Relaxed structures from a DFT study of an O vacancy near the interface of amorphous HfO2 on amorphous InGaZn4O7

They can include metastable forms and reference structures, such as a clean host or a free molecule. Learned potentials proposed many of the starting structures, and made any amorphous part.

A periodic cell (Ga11Hf40In11O156Zn44), relaxed in r2SCAN:
262
Lattice="11 0 0 0 11 0 0 0 26.5684" pbc="T T T"
O 4.399 8.598 0.106
O 2.936 6.474 0.624
O 10.94 7.139 0.591
In 1.378 2.608 0.796
O 6.733 8.987 0.949
O 9.662 9.517 0.923
Zn 0.053 10.855 1.027
Zn 7.288 7.126 1.125
O 1.842 10.021 1.179
O 6.101 5.59 1.311
Zn 2.817 8.397 1.367
Zn 5.834 1.808 1.457
O 1.261 4.547 1.465
O 5.116 10.99 1.538
In 7.933 10.525 1.655
O 10.744 1.632 2.018
Zn 4.358 6.054 1.986
Zn 3.243 0.106 2.072
Zn 10.054 7.937 2.193
O 7.702 1.469 2.36
O 2.509 1.897 2.426
O 5.279 3.302 2.527
Zn 5.46 9.151 2.512
O 8.785 4.185 2.707
Zn 6.815 4.402 2.702
Ga 9.192 2.423 2.793
O 8.315 7.303 2.816
O 4.108 7.861 2.859
Zn 1.343 5.243 3.212
O 3.338 5.482 3.594
O 6.909 9.992 3.605
Zn 0.878 1.902 3.685
In 3.596 3.291 3.669
O 10.98 6.555 3.655
O 10.12 9.252 3.914
O 3.816 10.7 3.99
In 8.896 5.784 4.164
Zn 5.647 0.319 4.339
O 1.582 3.585 4.431
O 9.833 1.971 4.542
O 2.038 8.459 4.512
O 6.935 4.96 4.619
Ga 3.449 7.116 4.601
Zn 8.075 8.797 4.587
Zn 9.99 0.031 4.703
Ga 0.266 8.021 4.747
O 4.877 2.188 4.97
O 1.083 0.399 5.098
Ga 2.554 10.143 5.141
Zn 6.237 3.435 5.472
O 8.088 7.241 5.745
O 4.893 7.513 5.696
Zn 0.919 4.785 5.904
O 9.902 5.047 5.904
O 8.677 10.414 6.017
Zn 9.434 3.152 6.139
Zn 6.342 6.238 6.067
O 2.268 6.194 6.16
O 5.88 0.053 6.341
O 10.917 7.974 6.537
Ga 0.97 1.492 6.639
Zn 4.451 1.458 6.672
O 7.634 2.51 6.747
Zn 5.067 9.168 6.66
O 5.228 4.613 6.88
O 3.06 9.61 6.861
Ga 7.594 0.586 6.955
O 0.342 3.166 6.997
Zn 10.074 9.662 7.24
O 2.654 1.213 7.332
In 9.319 6.6 7.406
Zn 3.562 5.421 7.455
Zn 1.85 7.803 7.476
O 10.605 0.607 7.563
O 7.505 5.598 8.146
In 6.42 3.684 8.396
O 5.826 9.261 8.417
O 5.058 2.023 8.454
O 1.04 9.345 8.548
Ga 2.34 10.649 8.476
O 9.068 8.516 8.573
O 3.293 7.006 8.718
O 7.835 0.366 8.793
Zn 0.476 4.07 8.796
O 2.472 4.272 8.911
O 10.714 5.869 8.853
Zn 5.472 0.19 9
Zn 3.153 2.463 9.208
Ga 10.601 1.3 9.27
O 1.534 1.199 9.579
Zn 4.435 8.362 9.582
O 3.728 10.32 9.659
O 10.133 2.964 9.836
In 7.455 9.388 9.764
In 10.587 8.916 9.992
O 5.202 4.938 10.096
In 6.924 6.143 10.066
O 7.205 3.231 10.401
In 3.203 5.675 10.416
Zn 7.671 1.364 10.538
O 10.386 10.963 10.551
Ga 10.681 5.871 10.75
O 6.161 7.937 10.71
O 6.25 0.037 10.924
O 3.9 2.195 11.036
O 8.727 5.903 11.066
O 0.558 7.519 11.052
Zn 8.973 3.852 11.278
Zn 1.052 0.708 11.397
Zn 5.436 3.405 11.381
O 8.82 8.923 11.364
O 3.741 7.485 11.507
In 4.044 0.076 11.627
Zn 2.047 8.278 12.073
O 2.061 10.209 12.108
O 2.588 4.767 12.225
O 8.527 1.111 12.313
Zn 9.507 10.489 12.304
Zn 2.684 2.749 12.441
Zn 8.488 7.382 12.504
Ga 5.227 7.914 12.59
Zn 0.775 5.38 12.946
O 5.056 9.729 12.904
O 1.023 1.791 12.989
Zn 6.723 10.851 13.012
O 6.7 6.937 13.213
O 8.496 3.946 13.264
O 5.287 3.968 13.267
O 3.931 1.004 13.504
O 1.621 7.179 13.643
Zn 6.837 5.006 13.677
Ga 8.401 2.197 13.859
Zn 3.662 4.958 13.904
O 9.636 6.673 13.89
O 10.425 9.873 13.871
Zn 1.264 10.813 13.894
O 6.66 1.602 14.056
O 7.452 9.463 14.233
Zn 10.934 8.013 14.316
O 2.958 3.137 14.423
O 0.105 4.315 14.536
O 4.656 7.779 14.551
Zn 4.245 10.343 14.661
Hf 4.909 2.25 14.762
Hf 1.129 2.612 14.979
O 2.457 9.68 14.981
O 9.549 1.502 15.147
Hf 9.409 5.194 15.264
Hf 2.721 7.618 15.356
Hf 6.662 7.741 15.447
Hf 8.953 10.187 15.419
O 7.359 5.788 15.455
O 3.072 5.656 15.603
O 1.15 0.768 15.672
O 4.853 0.682 16.098
O 8.271 3.668 16.093
O 5.062 3.77 16.122
O 0.789 7.787 16.114
O 8.591 8.262 16.179
O 7.732 0.34 16.55
O 10.472 9.859 16.657
O 1.833 3.215 16.824
O 5.931 9.062 16.866
Hf 1.517 10.162 16.938
O 9.904 5.913 17.038
O 5.582 6.53 17
Hf 8.852 2.027 17.165
O 3.063 8.635 17.167
Hf 3.386 4.536 17.264
Hf 6.672 4.653 17.303
Hf 10.292 7.882 17.496
Hf 5.976 10.989 17.65
O 10.293 3.417 18.042
O 2.06 0.603 18.172
O 7.325 2.763 18.244
Hf 4.628 7.849 18.156
O 10.229 0.924 18.284
Hf 0.965 2.2 18.517
O 3.106 6.184 18.45
O 4.99 4.234 18.552
O 0.636 9.159 18.644
O 7.78 5.705 18.655
O 4.844 9.82 18.947
O 7.529 0.189 19.042
O 8.936 8.592 18.96
O 5.178 1.458 19.217
O 2.376 3.753 19.201
Hf 9.634 5.038 19.151
O 0.253 6.595 19.193
Hf 9.384 10.567 19.599
O 5.732 7.383 19.855
Hf 4.263 3.199 20.123
Hf 1.863 5.615 20.125
Hf 7.25 1.958 20.274
Hf 7.753 7.685 20.335
O 8.686 3.571 20.356
O 0.661 1.953 20.518
Hf 1.185 8.812 20.479
Hf 4.445 10.945 20.544
O 2.484 10.306 20.677
O 10.965 4.602 20.779
O 2.745 7.497 20.752
O 9.005 1.092 20.85
O 8.991 6.324 20.947
O 10.917 10.327 21.05
O 5.972 3.379 21.125
O 3.417 1.636 21.207
O 3.575 4.889 21.255
O 8.403 9.489 21.307
O 6.221 0.504 21.446
Hf 10.036 2.713 21.583
Hf 4.754 7.34 21.692
Hf 1.64 0.755 21.898
O 4.797 9.407 21.864
O 0 7.9 22.051
O 6.777 7.954 22.194
O 1.426 5.837 22.356
Hf 10.234 5.856 22.489
O 5.798 5.85 22.645
O 7.923 2.53 22.713
Hf 6.662 10.016 22.726
O 1.712 3.067 22.855
Hf 9.989 9.853 22.902
O 10.843 1.101 22.964
Hf 6.573 4.031 23.001
O 1.509 9.676 23.064
O 10.335 3.902 23.239
Hf 2.905 4.516 23.167
O 3.648 7.363 23.394
O 8.322 5.461 23.489
Hf 1.599 7.636 23.463
O 4.642 3.427 23.617
O 8.345 10.865 23.575
O 2.378 0.899 23.848
O 8.909 8.24 23.794
Hf 7.154 7.061 24.117
O 5.764 0.575 24.239
Hf 0.523 2.424 24.492
O 10.991 6.707 24.52
O 6.127 8.888 24.521
Hf 7.78 1.475 24.673
O 2.475 5.675 24.808
Hf 4.079 1.84 24.862
Zn 9.153 4.113 24.928
O 10.747 9.743 24.865
O 7.187 3.548 25.007
Hf 1.834 10.383 25.134
O 9.557 2.08 25.156
O 5.634 6.086 25.245
O 2.122 8.349 25.305
O 2.406 2.944 25.498
Hf 3.948 7.127 25.462
Hf 9.857 8.113 25.68
O 3.699 0.01 25.788
O 0.018 4.088 25.768
O 8.184 7.037 25.951
O 0.816 0.939 26.076
Hf 5.587 10.168 26.07
O 7.297 0.38 26.349
Zn 5.898 4.384 26.288
O 5.091 2.593 26.382
Hf 1.09 5.704 26.369

A periodic cell (Ga11Hf40In11O156Zn44, charge +1, net moment 1 μB), relaxed in r2SCAN:
262
Lattice="11 0 0 0 11 0 0 0 26.5684" pbc="T T T"
O 4.382 8.612 0.127
O 2.946 6.469 0.643
O 10.943 7.117 0.552
In 1.466 2.509 0.856
O 6.765 8.97 0.91
O 9.703 9.494 0.876
Zn 0.142 10.784 1.049
Zn 7.325 7.106 1.107
O 6.158 5.548 1.318
Zn 5.877 1.794 1.442
Zn 2.842 8.366 1.419
O 1.283 4.476 1.475
O 1.847 9.963 1.482
O 5.152 10.975 1.538
In 7.976 10.515 1.583
O 10.844 1.569 2.032
Zn 4.401 6.005 1.961
Zn 3.307 0.048 2.172
Zn 10.148 7.922 2.177
O 7.779 1.439 2.32
O 2.604 1.851 2.494
Zn 5.529 9.134 2.49
O 5.378 3.239 2.603
O 8.885 4.119 2.679
Zn 6.91 4.36 2.689
Ga 9.283 2.355 2.778
O 8.405 7.248 2.787
O 4.22 7.806 2.857
Zn 1.441 5.168 3.226
O 3.422 5.426 3.615
O 7.027 9.948 3.583
Zn 0.962 1.828 3.731
In 3.707 3.214 3.75
O 0.087 6.5 3.666
O 10.229 9.167 3.916
O 3.95 10.579 4.037
In 9.027 5.699 4.123
Zn 5.758 0.221 4.378
Zn 8.183 8.665 4.437
O 9.934 1.872 4.526
O 1.689 3.52 4.459
O 7.074 4.868 4.622
Ga 3.609 7.07 4.564
O 2.163 8.347 4.585
Zn 10.104 10.93 4.728
Ga 0.373 7.952 4.777
O 4.997 2.052 5.045
O 1.227 0.289 5.127
Ga 2.699 10.025 5.192
Zn 6.339 3.349 5.456
O 8.233 7.187 5.681
O 5.01 7.379 5.712
Zn 1.013 4.683 5.928
O 10.016 4.954 5.879
Zn 9.529 3.061 6.107
Zn 6.493 6.141 6.064
O 8.888 10.387 6.137
O 2.325 6.078 6.31
O 5.977 10.827 6.387
O 0.052 7.943 6.585
Ga 1.139 1.346 6.672
O 7.737 2.404 6.741
Zn 5.331 8.973 6.748
Zn 4.632 1.276 6.766
Ga 7.659 0.483 6.938
O 5.346 4.524 6.876
O 3.244 9.476 6.912
O 0.422 2.994 6.968
In 9.439 6.573 7.328
O 2.814 1.118 7.423
Zn 10.184 9.571 7.414
Zn 3.695 5.309 7.468
Zn 1.952 7.65 7.559
O 0.052 0.333 7.774
O 7.647 5.491 8.023
O 6.316 8.317 8.35
In 6.565 3.623 8.388
O 5.203 1.996 8.501
Ga 2.614 10.443 8.491
Zn 0.668 3.914 8.722
O 10.692 5.586 8.75
O 7.662 0.23 8.753
O 9.39 8.371 8.791
O 2.616 4.142 8.888
O 3.469 6.898 8.868
O 1.405 9.066 8.868
Zn 3.299 2.341 9.197
Ga 0.21 0.976 9.501
Zn 4.615 8.351 9.463
Zn 5.725 0.5 9.592
In 6.704 6.432 9.606
O 4.16 10.241 9.605
In 7.679 9.307 9.805
O 2.011 0.77 9.856
O 10.727 2.694 9.949
O 5.329 4.87 10.035
Zn 8.215 1.278 10.447
O 7.325 3.046 10.372
In 3.272 5.496 10.449
In 10.929 8.934 10.374
O 10.072 10.919 10.436
Ga 10.25 5.87 10.477
O 8.432 6.039 10.932
O 6.048 7.966 10.865
O 4.011 2.124 11.051
O 6.859 10.944 11.104
O 0.469 7.035 11.194
Zn 5.537 3.332 11.354
Zn 8.376 4.169 11.55
O 8.939 8.847 11.504
In 3.307 10.993 11.539
Zn 10.671 2.54 11.862
O 1.557 9.77 11.909
O 2.127 4.627 12.053
O 3.718 6.84 12.119
Zn 2.118 7.973 12.195
O 9.008 1.586 12.333
Zn 9.37 10.603 12.289
Zn 2.673 2.696 12.369
Zn 8.32 7.377 12.57
Ga 5.165 7.937 12.596
O 4.685 9.721 12.572
O 0.994 1.79 12.964
Zn 6.347 10.782 12.967
O 5.108 4.03 13.145
Zn 0.558 5.575 13.061
O 6.572 7.028 13.412
O 3.689 0.919 13.462
O 8.194 4.095 13.46
Zn 3.441 5.128 13.598
Zn 1.048 10.841 13.717
O 6.506 1.637 13.79
O 9.653 6.611 13.797
O 1.44 7.181 13.804
Ga 8.235 2.281 13.939
Zn 6.475 5.085 13.925
O 10.213 9.955 13.891
O 2.905 3.209 14.34
O 7.183 9.594 14.272
Zn 10.765 8.121 14.378
O 10.902 4.245 14.461
Zn 4.073 10.262 14.611
Hf 4.762 2.243 14.673
O 4.539 8.201 14.704
O 2.191 9.714 14.895
Hf 1.102 2.686 14.979
O 9.355 1.514 15.184
Hf 9.267 5.224 15.297
O 3.091 5.744 15.43
Hf 8.764 10.297 15.397
Hf 2.614 7.712 15.461
Hf 6.526 7.838 15.531
O 0.996 0.845 15.594
O 7.273 5.867 15.561
O 4.748 0.697 16.017
O 5.063 3.766 16.026
O 8.18 3.693 16.13
O 8.5 8.303 16.076
O 0.674 7.927 16.183
O 7.53 0.466 16.506
O 10.262 9.965 16.662
O 1.8 3.326 16.775
Hf 1.324 10.271 16.884
O 9.818 5.984 17.035
O 5.399 6.594 16.988
O 5.9 9.118 17.003
Hf 3.364 4.642 17.13
Hf 8.727 2.047 17.236
O 2.941 8.813 17.195
Hf 6.6 4.709 17.346
Hf 10.14 7.973 17.501
Hf 5.847 0.09 17.652
O 10.229 3.499 18.031
O 1.952 0.708 18.086
Hf 4.502 7.943 18.191
O 10.177 1.016 18.287
O 7.253 2.905 18.31
O 2.973 6.265 18.294
Hf 0.9 2.308 18.506
O 4.891 4.302 18.483
O 7.703 5.811 18.674
O 0.399 9.326 18.671
O 8.759 8.677 18.902
O 7.523 0.351 18.963
O 4.758 9.9 18.977
O 5.104 1.518 19.196
O 2.313 3.833 19.17
Hf 9.568 5.107 19.156
O 0.184 6.718 19.188
Hf 9.355 10.612 19.573
O 5.64 7.422 19.833
Hf 4.189 3.266 20.078
Hf 1.805 5.688 20.064
Hf 7.209 2.019 20.316
Hf 7.665 7.717 20.301
O 8.646 3.646 20.376
Hf 1.117 8.867 20.44
O 0.627 2.028 20.509
Hf 4.375 0.012 20.557
O 2.727 7.577 20.613
O 2.409 10.381 20.589
O 10.933 4.673 20.74
O 8.977 1.138 20.843
O 8.954 6.402 20.925
O 5.893 3.446 21.1
O 10.871 10.393 21.058
O 3.347 1.716 21.179
O 3.535 4.992 21.183
O 8.349 9.53 21.272
O 6.176 0.537 21.423
Hf 10.003 2.759 21.574
Hf 4.685 7.394 21.674
Hf 1.588 0.793 21.862
O 4.706 9.464 21.881
O 10.946 7.988 22.04
O 6.703 8.003 22.163
O 1.385 5.936 22.305
Hf 10.193 5.905 22.464
O 5.728 5.898 22.635
O 7.837 2.551 22.666
Hf 6.583 10.053 22.723
O 1.699 3.209 22.929
Hf 9.891 9.888 22.858
O 10.83 1.165 22.96
Hf 6.521 4.082 22.977
O 1.597 9.721 22.99
Hf 2.909 4.653 23.126
O 10.282 3.956 23.211
O 8.256 5.498 23.438
O 3.556 7.31 23.357
Hf 1.522 7.702 23.462
O 4.598 3.489 23.628
O 8.278 10.902 23.553
O 2.385 0.982 23.788
O 8.829 8.282 23.781
Hf 7.099 7.091 24.098
O 5.711 0.603 24.228
Hf 0.504 2.48 24.509
O 10.94 6.729 24.471
O 6.043 8.903 24.504
Hf 7.738 1.516 24.657
O 2.433 5.684 24.835
O 10.766 9.693 24.75
Hf 4.053 1.891 24.863
Zn 9.113 4.161 24.902
O 7.162 3.584 24.973
Hf 1.831 10.433 25.003
O 9.523 2.104 25.121
O 5.59 6.118 25.25
O 2.131 8.416 25.281
Hf 3.899 7.159 25.46
O 2.373 2.927 25.579
Hf 9.839 8.106 25.645
O 10.957 4.12 25.743
O 3.651 0.035 25.782
O 8.177 7.008 25.911
O 0.807 0.888 26.053
Hf 5.543 10.186 26.067
O 7.267 0.394 26.318
Zn 5.893 4.406 26.269
O 5.093 2.61 26.394
Hf 1.081 5.644 26.404

A periodic cell (Ga11Hf40In11O156Zn44, charge +1, net moment 1 μB), relaxed in r2SCAN:
262
Lattice="11 0 0 0 11 0 0 0 26.5684" pbc="T T T"
O 4.394 8.611 0.123
O 2.938 6.476 0.63
O 10.94 7.137 0.585
In 1.37 2.594 0.805
O 6.739 8.985 0.937
O 9.66 9.512 0.909
Zn 0.055 10.844 1.014
Zn 7.284 7.121 1.109
O 1.838 10.021 1.198
O 6.101 5.582 1.305
Zn 5.839 1.805 1.442
Zn 2.804 8.392 1.366
O 1.256 4.537 1.463
O 5.114 10.989 1.543
In 7.934 10.523 1.643
O 10.742 1.614 2.017
Zn 4.357 6.044 1.979
Zn 3.242 0.096 2.077
Zn 10.054 7.932 2.178
O 7.696 1.458 2.366
O 2.505 1.883 2.434
O 5.287 3.278 2.546
Zn 5.458 9.139 2.489
O 8.793 4.166 2.686
Zn 6.824 4.383 2.668
Ga 9.193 2.403 2.783
O 8.315 7.295 2.811
O 4.109 7.85 2.861
Zn 1.344 5.231 3.206
O 3.338 5.467 3.592
O 6.909 9.978 3.595
Zn 0.875 1.877 3.683
In 3.589 3.275 3.664
O 10.979 6.54 3.655
O 10.114 9.233 3.908
O 3.813 10.676 3.998
In 8.906 5.758 4.131
Zn 5.641 0.305 4.315
O 1.574 3.566 4.424
O 9.826 1.942 4.537
O 2.03 8.438 4.522
Zn 8.074 8.762 4.542
O 6.945 4.934 4.594
Ga 3.444 7.107 4.58
Zn 9.977 0.005 4.704
Ga 0.257 8.007 4.742
O 4.854 2.163 4.982
O 1.082 0.372 5.098
Ga 2.551 10.12 5.144
Zn 6.224 3.409 5.417
O 8.066 7.221 5.731
O 4.868 7.496 5.707
Zn 0.911 4.758 5.884
O 9.896 5.021 5.882
Zn 6.32 6.223 5.988
O 8.684 10.378 6.035
Zn 9.423 3.128 6.111
O 2.253 6.163 6.161
O 5.869 0.022 6.325
O 10.911 7.964 6.538
Ga 0.976 1.453 6.633
Zn 5.071 9.162 6.644
Zn 4.444 1.415 6.68
O 7.623 2.473 6.722
Ga 7.58 0.549 6.936
O 5.248 4.602 6.86
O 3.042 9.587 6.876
O 0.327 3.122 6.977
Zn 10.064 9.629 7.274
O 2.65 1.187 7.364
Zn 3.579 5.404 7.419
In 9.304 6.578 7.357
Zn 1.839 7.769 7.459
O 10.64 0.549 7.584
O 7.574 5.505 8.164
In 6.439 3.62 8.334
O 5.842 9.247 8.415
O 5.058 1.983 8.475
Ga 2.338 10.605 8.499
O 9.12 8.456 8.631
O 1.077 9.261 8.639
O 3.285 6.965 8.694
O 7.802 0.343 8.781
Zn 0.504 4.014 8.751
O 10.732 5.82 8.768
O 2.474 4.223 8.911
Zn 5.495 0.159 9.043
Zn 3.156 2.412 9.21
Ga 10.623 1.277 9.271
Zn 4.439 8.319 9.486
O 1.541 1.148 9.618
O 3.748 10.289 9.675
O 10.186 2.956 9.85
In 7.495 9.346 9.75
O 5.168 4.899 10.1
In 6.969 5.971 10.075
In 10.631 8.876 10.085
O 7.198 3.239 10.37
In 3.173 5.637 10.389
Zn 7.659 1.354 10.524
O 10.349 10.926 10.526
Ga 10.565 5.873 10.6
O 6.223 7.817 10.611
O 6.33 10.995 10.979
O 3.857 2.173 11.085
O 8.764 5.835 11.134
O 0.556 7.354 11.116
Zn 0.971 0.687 11.43
Zn 5.43 3.362 11.361
Zn 8.981 3.649 11.359
O 8.821 8.908 11.415
O 3.746 7.402 11.472
In 3.938 0.048 11.651
Zn 2.104 8.253 12.089
O 1.976 10.168 12.105
O 8.758 1.407 12.184
O 2.373 4.828 12.216
Ga 5.337 7.875 12.33
Zn 9.387 10.595 12.271
Zn 2.558 2.833 12.355
Zn 8.506 7.361 12.58
O 4.976 9.592 12.753
O 1.003 1.795 12.985
Zn 6.558 10.775 13.028
O 5.274 3.976 13.219
Zn 0.773 5.615 13.236
O 6.641 6.951 13.249
O 8.482 3.992 13.309
O 3.972 0.811 13.587
Zn 6.807 4.995 13.731
O 1.655 7.32 13.716
Zn 3.655 4.91 13.838
O 9.805 6.645 13.84
O 10.362 9.942 13.809
O 6.66 1.571 13.936
Ga 8.397 2.224 13.85
Zn 1.224 10.826 13.931
O 7.403 9.5 14.239
O 2.993 3.072 14.336
Zn 10.935 8.145 14.404
O 0.086 4.341 14.605
Zn 4.25 10.148 14.717
Hf 4.911 2.164 14.758
O 4.646 8.119 14.874
Hf 1.154 2.647 14.969
O 9.506 1.493 15.137
O 2.338 9.694 15.067
Hf 9.404 5.25 15.36
Hf 8.929 10.241 15.39
O 3.129 5.678 15.498
O 7.379 5.834 15.459
Hf 2.7 7.657 15.508
Hf 6.618 7.781 15.519
O 1.127 0.843 15.699
O 4.895 0.649 16.121
O 5.088 3.74 16.074
O 8.299 3.696 16.111
O 8.621 8.27 16.12
O 0.765 7.657 16.175
O 10.516 9.841 16.519
O 7.729 0.363 16.557
O 1.863 3.285 16.784
O 5.548 6.515 17.012
O 6.051 9.043 17.034
Hf 1.512 10.276 17.006
Hf 8.854 2.034 17.183
Hf 3.425 4.572 17.211
O 9.881 5.954 17.153
Hf 6.661 4.643 17.322
O 3.006 8.735 17.297
Hf 10.26 7.963 17.502
Hf 6.002 0.013 17.71
O 10.29 3.451 18.056
O 2.122 0.722 18.181
O 10.271 0.937 18.234
Hf 4.636 7.882 18.197
O 7.331 2.782 18.258
O 3.101 6.215 18.361
Hf 0.981 2.284 18.519
O 4.981 4.221 18.525
O 7.731 5.688 18.68
O 0.45 9.379 18.668
O 8.87 8.638 18.926
O 7.587 0.236 19.044
O 4.849 9.844 18.982
O 5.196 1.462 19.238
O 2.39 3.793 19.179
Hf 9.585 5.055 19.187
O 0.369 6.841 19.308
Hf 9.457 10.582 19.591
O 5.735 7.404 19.865
Hf 4.261 3.194 20.113
Hf 1.899 5.655 20.108
Hf 7.267 1.956 20.313
Hf 7.749 7.738 20.349
O 8.695 3.597 20.368
Hf 1.141 8.745 20.42
O 0.687 1.969 20.51
O 2.466 10.274 20.631
Hf 4.422 10.947 20.564
O 10.994 4.649 20.729
O 2.8 7.527 20.69
O 9.057 1.113 20.836
O 9.017 6.373 20.918
O 5.966 3.398 21.11
O 10.947 10.322 21.077
O 3.398 1.638 21.206
O 3.598 4.927 21.221
O 8.433 9.507 21.303
O 6.227 0.503 21.445
Hf 10.076 2.727 21.572
Hf 4.75 7.373 21.699
Hf 1.636 0.704 21.878
O 4.773 9.433 21.904
O 0 7.944 22.074
O 6.772 7.991 22.197
O 1.441 5.893 22.33
Hf 10.249 5.885 22.48
O 5.799 5.875 22.646
O 7.902 2.525 22.68
Hf 6.639 10.045 22.76
O 10.856 1.131 22.944
O 1.742 3.155 22.891
Hf 9.968 9.868 22.897
Hf 6.58 4.05 22.982
Hf 2.946 4.591 23.15
O 1.58 9.702 23.08
O 10.345 3.932 23.21
O 3.632 7.341 23.39
O 8.327 5.482 23.455
Hf 1.592 7.673 23.479
O 4.654 3.451 23.616
O 8.338 10.882 23.58
O 2.356 0.946 23.841
O 8.894 8.256 23.797
Hf 7.151 7.069 24.112
O 5.764 0.568 24.23
Hf 0.556 2.441 24.479
O 10.987 6.712 24.509
O 6.103 8.882 24.533
Hf 7.78 1.498 24.673
O 2.477 5.682 24.82
O 10.762 9.729 24.84
Hf 4.069 1.868 24.855
Zn 9.169 4.128 24.904
O 7.205 3.572 24.982
O 9.566 2.095 25.117
Hf 1.843 10.402 25.124
O 5.63 6.097 25.246
O 2.129 8.364 25.319
O 2.42 2.934 25.546
Hf 3.947 7.142 25.469
Hf 9.855 8.113 25.672
O 3.7 0.028 25.777
O 0.024 4.091 25.752
O 8.188 7.023 25.943
O 0.805 0.937 26.067
Hf 5.581 10.179 26.07
O 7.293 0.395 26.346
Zn 5.904 4.394 26.263
O 5.122 2.596 26.365
Hf 1.091 5.697 26.37
